Relaxed surfaces of La3Al2O7 (I4/mmm)

Miller indices refer to the conventional cell with roughly a = 3.8 Å, c = 20.3 Å. A slab's termination, or an adsorbate's site, needn't be the most stable one. Unless it was free, the lattice is the bulk crystal's, which may come from another functional.

A (001) slab (4 Al, 6 La and 14 O atoms), relaxed in r2SCAN+rVV10:
24
Lattice="3.7671 0 0 0 3.7671 0 0 0 33.4192" pbc="T T F"
O 0 0 7.858
La 1.884 1.884 7.951
Al 0 0 9.763
O 1.884 0 9.788
O 0 1.884 9.788
O 0 0 11.684
La 1.884 1.884 11.679
Al 0 0 13.585
O 1.884 0 13.584
O 0 1.884 13.584
La 1.884 1.884 15.425
O 0 0 15.561
O 1.884 1.884 17.858
La 0 0 17.994
O 1.884 0 19.835
O 0 1.884 19.835
Al 1.884 1.884 19.835
La 0 0 21.74
O 1.884 1.884 21.735
O 1.884 0 23.632
O 0 1.884 23.632
Al 1.884 1.884 23.657
La 0 0 25.468
O 1.884 1.884 25.561

A (103) slab (16 Al, 24 La and 56 O atoms), relaxed in r2SCAN+rVV10 with the first 34 atoms held:
96
Lattice="7.5343 0 0 -1.8836 11.528 0 0 0 28.7741" pbc="T T F"
O 0 11.33 12.031
O 3.767 11.33 12.031
La 1.884 4.567 12.549
La 5.651 4.567 12.549
O 0 8.758 12.745
O 3.767 8.758 12.745
La 0 1.421 12.941
La 3.767 1.421 12.941
O 0 6.186 13.46
O 3.767 6.186 13.46
Al 0 10.418 13.679
O 1.884 10.407 13.673
Al 3.767 10.418 13.679
O 5.651 10.407 13.673
O 0 3.542 14.134
O 3.767 3.542 14.134
La 1.884 7.835 14.387
La 5.651 7.835 14.387
O 1.884 0.6 14.64
O 5.651 0.6 14.64
Al 0 5.252 15.096
O 1.884 5.263 15.101
Al 3.767 5.252 15.096
O 5.651 5.263 15.101
O 0 9.484 15.314
O 3.767 9.484 15.314
La 1.884 2.72 15.833
La 5.651 2.72 15.833
O 0 6.912 16.029
O 3.767 6.912 16.029
La 1.884 11.103 16.225
La 5.651 11.103 16.225
O 0 4.339 16.743
O 3.767 4.339 16.743
O -1.292 9.108 7.786
La -1.843 11.483 8.013
Al 3.571 8.929 8.481
O 1.955 4.339 8.612
O 5.569 4.425 8.634
O 1.8 8.907 8.638
O 1.642 1.537 8.707
O 5.884 1.568 8.696
Al 0.103 9.1 8.756
La 5.566 6.545 9.055
La 3.777 3.034 9.241
La 1.937 6.382 9.33
O 3.978 10.49 9.431
La -0.017 3.242 9.459
O -0.119 10.586 9.633
O -0.137 7.951 10.121
O 3.841 8.037 10.184
Al 5.656 0.736 10.328
O 3.79 0.733 10.432
Al 1.892 0.756 10.378
O -0.013 0.72 10.54
O 0.054 5.311 10.913
O 3.719 5.335 10.894
La 1.919 9.756 11.127
La 5.632 9.691 11.205
O 1.917 2.488 11.359
O 5.627 2.509 11.358
Al -0.021 7.064 11.795
O 1.875 7.14 11.781
Al 3.781 7.069 11.803
O 5.648 7.064 11.844
O 1.886 8.606 16.93
O 5.66 8.529 16.993
Al 0.021 8.605 16.979
Al 3.753 8.6 16.971
O 3.79 1.633 17.416
O -0.033 1.653 17.415
La 5.615 5.913 17.647
La 1.902 5.979 17.569
O 3.816 10.334 17.88
O -0.054 10.359 17.862
O 1.897 3.422 18.234
O 5.628 3.409 18.342
Al -0.009 3.386 18.396
Al 3.762 3.406 18.447
O 3.693 7.633 18.59
O 0.137 7.719 18.653
O 0.119 5.084 19.141
La 1.9 0.9 19.315
O 3.556 5.18 19.343
La 5.597 9.288 19.444
La 5.641 1.108 19.533
La 1.968 9.124 19.719
Al -0.103 6.57 20.018
O 0.241 2.605 20.067
O 3.534 2.573 20.079
O 5.735 6.763 20.136
O 1.965 11.245 20.14
O 5.58 11.331 20.162
Al 3.963 6.74 20.293
La 1.843 4.187 20.761
O 1.292 6.562 20.988

A (215) slab (14 Al, 21 La and 49 O atoms), relaxed in r2SCAN+rVV10 with the first 31 atoms held:
84
Lattice="8.4236 0 0 -4.2118 10.8951 0 0 0 26.635" pbc="T T F"
Al 2.527 1.826 11.723
O 6.739 1.837 11.718
La 4.212 10.694 11.659
La 5.054 3.908 11.764
Al -0.842 5.989 11.805
O 3.369 5.978 11.809
La 1.685 8.017 11.868
O 2.527 0.017 12.481
O 0.842 2.163 12.495
O -0.842 4.233 12.541
O 5.896 6.304 12.586
O 4.212 8.45 12.6
La 5.054 0.45 13.213
Al -0.842 2.477 13.277
O 3.369 2.488 13.272
La 1.685 4.559 13.317
O 0 6.629 13.363
Al 4.212 6.64 13.358
La -1.685 8.668 13.422
O 7.581 0.668 14.035
O 5.896 2.814 14.049
O 4.212 4.885 14.094
O 2.527 6.955 14.14
O 0.842 9.101 14.154
La 1.685 1.101 14.767
O 0 3.14 14.826
Al 4.212 3.129 14.83
La -1.685 5.21 14.871
Al 0.842 7.292 14.912
O 5.054 7.281 14.917
La 3.369 9.319 14.976
O 0.298 8.678 8.319
La 2.3 9.601 8.493
Al 0.806 0.399 8.659
O 4.928 0.562 8.685
Al 5.89 4.697 8.729
La 0.114 6.502 8.739
La 3.389 2.635 8.766
O 1.58 4.508 8.799
O 7.615 0.885 9.41
O 5.83 3.005 9.481
O 4.219 5.005 9.464
O -3.437 9.603 9.52
O 2.522 7.262 9.58
La -0.802 10.041 9.982
O 1.742 1.24 10.087
Al 5.9 1.254 10.088
La 0.007 3.262 10.218
O -1.642 5.347 10.24
Al 2.535 5.344 10.189
La 4.976 7.332 10.308
O 1.739 10.168 10.824
O 4.223 1.497 10.977
O 2.576 3.567 10.997
O 0.851 5.662 11.041
O -0.849 7.812 11.005
O 4.297 1.223 15.517
O 2.518 3.395 15.601
O -2.567 9.871 15.621
O 0.825 5.532 15.667
O -0.872 7.597 15.672
La 6.785 1.764 16.312
O 1.714 7.975 16.335
Al 0.815 3.729 16.449
O 5.012 3.741 16.378
La 3.314 5.883 16.481
Al -2.521 7.83 16.57
O 0.712 1.74 16.948
La -0.014 9.903 16.896
O -0.889 4.013 17.168
O 5.84 6.106 17.231
O 4.207 8.381 17.167
O 2.657 10.436 17.172
Al 5.945 4.442 17.758
O 1.686 4.372 17.901
Al 2.532 8.522 17.864
O -1.73 8.671 17.941
La 3.29 2.711 18.071
La -3.212 10.454 18.101
La 0.344 6.572 18.168
O 3.01 0.504 18.293
O 2.567 6.809 18.458
O 0.993 8.801 18.683
O 5.169 3.591 19.003

A (102) slab (12 Al, 18 La and 42 O atoms), relaxed in r2SCAN+rVV10:
72
Lattice="3.7671 0 0 0 21.4621 0 0 0 25.7952" pbc="T T F"
O 1.884 7.527 7.627
Al 0 7.8 7.814
O 1.884 18.636 8.017
La 1.884 13.58 8.108
O 0 9.423 8.506
O 1.884 3.088 8.644
La 0 19.852 8.607
La 1.884 5.279 8.867
Al 0 11.201 8.959
O 1.884 0.271 9.141
O 1.884 11.343 9.154
O 1.884 15.7 9.186
O 0 6.915 9.446
Al 1.884 17.584 9.528
La 0 2.021 9.561
O 0 17.685 9.752
O 0 13.188 10.032
La 1.884 8.837 10.116
O 1.884 19.405 10.501
O 0 4.4 10.6
O 0 10.561 10.823
La 0 15.436 10.786
Al 1.884 21.219 10.94
O 0 21.264 11.02
O 1.884 6.286 11.222
Al 0 6.309 11.257
La 1.884 12.219 11.487
O 1.884 17.01 11.496
O 1.884 1.689 11.69
O 0 8.09 11.871
La 0 18.783 12.071
La 1.884 3.998 12.434
O 1.884 14.455 12.507
Al 0 9.867 12.564
O 1.884 9.89 12.55
O 1.884 20.642 12.799
O 0 5.6 12.996
O 0 16.352 13.245
Al 1.884 16.375 13.231
O 0 11.787 13.288
La 0 0.782 13.362
La 1.884 7.459 13.725
O 1.884 18.152 13.925
O 0 3.091 14.105
O 0 9.232 14.299
La 0 14.023 14.308
Al 1.884 19.933 14.539
O 0 19.956 14.573
O 1.884 4.978 14.775
Al 0 5.023 14.855
La 1.884 10.806 15.009
O 1.884 15.681 14.972
O 1.884 0.38 15.195
O 0 6.837 15.294
La 0 17.405 15.679
O 1.884 13.055 15.763
O 1.884 8.558 16.043
La 1.884 2.759 16.234
Al 0 8.658 16.267
O 1.884 19.327 16.349
O 0 10.543 16.609
O 0 14.899 16.641
O 0 4.509 16.654
Al 1.884 15.041 16.837
La 0 20.964 16.928
O 0 1.692 17.151
La 1.884 6.39 17.188
O 1.884 16.819 17.289
La 0 12.662 17.687
O 0 7.606 17.778
Al 1.884 18.442 17.981
O 0 18.715 18.168
